Relaxed surfaces of BiGe3Th4 (R-3m)

Miller indices refer to the conventional cell with roughly a = 4.4 Å, c = 43.2 Å. A slab's termination, or an adsorbate's site, needn't be the most stable one. Unless it was free, the lattice is the bulk crystal's, which may come from another functional.

A (01-18) slab (4 Bi, 12 Ge and 16 Th atoms), relaxed in r2SCAN+rVV10:
32
Lattice="4.3498 0 0 0 17.5172 0 0 0 25.2196" pbc="T T F"
Bi 2.175 6.725 7.692
Ge 2.175 2.257 7.932
Th 0 4.294 7.959
Ge 2.175 11.206 7.987
Ge 2.175 15.482 8.012
Th 0 0.04 8.172
Th 0 9.171 8.161
Th 0 13.352 8.202
Th 2.175 2.104 10.939
Ge 0 0.077 11.127
Bi 0 4.559 11.068
Th 2.175 7.004 11.092
Ge 0 9.028 11.074
Th 2.175 11.207 11.085
Ge 0 13.314 11.124
Th 2.175 15.417 11.094
Ge 2.175 6.875 14.092
Th 0 9.051 14.126
Ge 2.175 11.155 14.096
Th 0 13.262 14.134
Ge 2.175 15.441 14.146
Th 0 17.465 14.128
Bi 2.175 2.392 14.151
Th 0 4.847 14.28
Th 2.175 6.912 17.047
Th 2.175 11.116 17.017
Th 2.175 15.298 17.059
Ge 0 8.987 17.208
Ge 0 13.262 17.233
Th 2.175 2.658 17.261
Ge 0 4.694 17.287
Bi 0 0.227 17.528

A (0 1 -1 11) slab (8 Bi, 24 Ge and 32 Th atoms), relaxed in r2SCAN+rVV10:
64
Lattice="8.6996 0 0 2.1749 19.918 0 0 0 26.4764" pbc="T T F"
Bi 8.696 0.405 7.516
Th 2.111 2.575 8.356
Th 6.586 2.578 8.356
Ge 4.347 4.524 8.463
Ge 8.701 4.569 8.542
Th 2.175 6.607 9.111
Th 6.524 6.608 9.105
Ge 4.349 8.699 9.293
Ge 8.699 8.698 9.285
Th 2.174 10.691 9.808
Th 6.524 10.687 9.823
Ge 4.346 12.868 9.938
Ge 8.702 12.868 9.94
Th 2.174 14.869 10.14
Th 6.524 14.86 10.156
Bi 4.37 17.278 10.19
Bi 8.677 17.279 10.188
Th 2.174 19.675 10.699
Th 6.524 19.657 10.89
Ge 2.185 1.793 11.154
Ge 6.514 1.795 11.157
Th 4.35 3.961 11.547
Th 8.698 3.966 11.583
Ge 2.179 6.041 11.974
Ge 6.52 6.039 11.958
Th 4.355 8.115 12.318
Th 8.693 8.116 12.321
Ge 2.174 10.246 12.721
Ge 6.525 10.248 12.76
Th 4.358 12.268 12.917
Th 8.69 12.268 12.917
Bi 2.175 14.69 13.228
Bi 6.524 14.697 13.248
Th 4.341 17.119 13.559
Th 8.709 17.118 13.559
Ge 2.175 19.139 13.716
Ge 6.526 19.141 13.755
Th 2.17 1.354 14.158
Th 6.531 1.353 14.156
Ge 4.346 3.428 14.502
Ge 8.705 3.429 14.518
Th 2.175 5.508 14.93
Th 6.526 5.503 14.894
Ge 4.34 7.675 15.323
Ge 8.71 7.674 15.32
Th 2.176 9.73 15.586
Th 6.525 9.712 15.777
Bi 4.329 12.108 16.286
Bi 8.722 12.108 16.288
Th 2.175 14.526 16.32
Th 6.526 14.518 16.336
Ge 4.354 16.519 16.538
Ge 8.697 16.519 16.536
Th 2.175 18.699 16.653
Th 6.525 18.696 16.669
Ge 2.176 0.77 17.183
Ge 6.525 0.771 17.192
Th 4.35 2.862 17.365
Th 8.701 2.86 17.371
Ge 6.523 4.9 17.934
Ge 2.177 4.945 18.014
Th 4.413 6.894 18.12
Th 8.638 6.89 18.121
Bi 6.528 9.064 18.96

A (01-15) slab (6 Bi, 18 Ge and 24 Th atoms), relaxed in r2SCAN+rVV10:
48
Lattice="8.6996 0 0 2.1749 15.664 0 0 0 25.9736" pbc="T T F"
Bi 2.181 15.329 7.542
Th 4.258 13.103 8.31
Th 8.797 13.099 8.291
Ge 6.526 11.233 8.63
Ge 2.177 11.142 8.706
Th 4.359 9.12 9.371
Th 8.692 9.129 9.42
Ge 2.173 7.082 9.6
Ge 6.528 7.069 9.602
Th 8.701 5.049 10.108
Th 4.349 5.051 10.12
Ge 2.186 2.934 10.341
Ge 6.511 2.933 10.345
Th 8.7 0.923 10.593
Th 4.348 1.002 10.858
Bi 4.362 14.184 11.225
Bi 8.684 14.186 11.195
Th 6.533 11.743 11.643
Th 2.161 11.748 11.702
Ge 4.35 9.78 12.232
Ge 8.696 9.804 12.307
Th 2.167 7.644 12.619
Th 6.529 7.647 12.615
Ge 4.35 5.567 12.987
Ge 8.7 5.567 12.987
Th 2.171 3.487 13.359
Th 6.533 3.49 13.355
Ge 8.703 1.33 13.666
Ge 4.349 1.354 13.742
Th 4.341 15.055 14.331
Th 8.714 15.05 14.272
Bi 6.513 12.614 14.748
Bi 2.191 12.612 14.778
Th 4.352 10.132 15.115
Th 8.699 10.211 15.381
Ge 2.188 8.201 15.629
Ge 6.514 8.2 15.633
Th 4.35 6.083 15.854
Th 8.699 6.085 15.865
Ge 2.171 4.066 16.372
Ge 6.527 4.052 16.374
Th 4.341 2.015 16.603
Th 8.708 2.005 16.554
Ge 4.349 15.566 17.344
Ge 8.697 15.656 17.267
Th 2.077 13.699 17.683
Th 6.616 13.695 17.664
Bi 8.693 11.469 18.431

A (01-18) slab (3 Bi, 9 Ge and 12 Th atoms), relaxed in RPBE:
24
Lattice="4.3894 0 0 0 17.6913 0 0 0 22.2102" pbc="T T F"
Bi 2.195 6.8 7.663
Ge 2.195 2.285 7.996
Th 0 4.338 8.001
Ge 2.195 11.344 7.955
Ge 2.195 15.66 8
Th 0 9.283 8.13
Th 0 0.079 8.214
Th 0 13.513 8.179
Ge 0 9.159 11.049
Th 2.195 2.134 11.088
Bi 0 4.623 11.105
Th 2.195 7.112 11.122
Th 2.195 11.343 11.091
Ge 0 13.469 11.105
Th 2.195 15.594 11.119
Ge 0 0.087 11.162
Th 0 9.167 13.997
Th 0 13.424 14.031
Th 0 17.654 14.08
Th 0 4.908 14.209
Ge 2.195 6.961 14.215
Ge 2.195 11.277 14.21
Ge 2.195 15.593 14.255
Bi 2.195 2.446 14.547

A (01-18) slab with N added as an adsorbate (6 Bi, 18 Ge, 1 N and 24 Th atoms), relaxed in RPBE with the first 30 atoms held:
49
Lattice="8.7787 0 0 0 17.6913 0 0 0 22.2102" pbc="T T F"
Bi 2.195 6.8 6.413
Bi 6.584 6.8 6.413
Ge 2.195 2.285 6.746
Ge 6.584 2.285 6.746
Ge 2.195 11.344 6.705
Ge 6.584 11.344 6.705
Th 0 4.338 6.751
Th 4.389 4.338 6.751
Ge 2.195 15.66 6.75
Ge 6.584 15.66 6.75
Th 0 9.283 6.88
Th 4.389 9.283 6.88
Th 0 13.513 6.929
Th 4.389 13.513 6.929
Th 0 0.079 6.964
Th 4.389 0.079 6.964
Th 2.195 2.134 9.838
Th 6.584 2.134 9.838
Ge 0 9.159 9.799
Ge 4.389 9.159 9.799
Th 2.195 11.343 9.841
Th 6.584 11.343 9.841
Ge 0 0.087 9.912
Ge 4.389 0.087 9.912
Bi 0 4.623 9.855
Bi 4.389 4.623 9.855
Ge 0 13.469 9.855
Ge 4.389 13.469 9.855
Th 2.195 15.594 9.869
Th 6.584 15.594 9.869
Th 6.584 7.107 9.813
Th 2.195 7.098 9.88
Th 0.086 9.227 12.746
Th 4.303 9.227 12.746
Th 4.412 13.432 12.781
Th 8.756 13.432 12.781
Th 0.044 17.634 12.835
Th 4.345 17.634 12.835
Ge 2.195 6.971 12.936
Ge 6.584 11.289 12.936
Ge 6.584 7.298 12.993
Ge 2.195 11.362 12.984
Ge 2.195 15.555 12.998
Ge 6.584 15.601 12.991
Th 4.601 4.941 13.08
Th 8.567 4.941 13.08
Bi 6.584 2.243 13.185
Bi 2.195 2.486 13.264
N 6.584 5.507 13.868
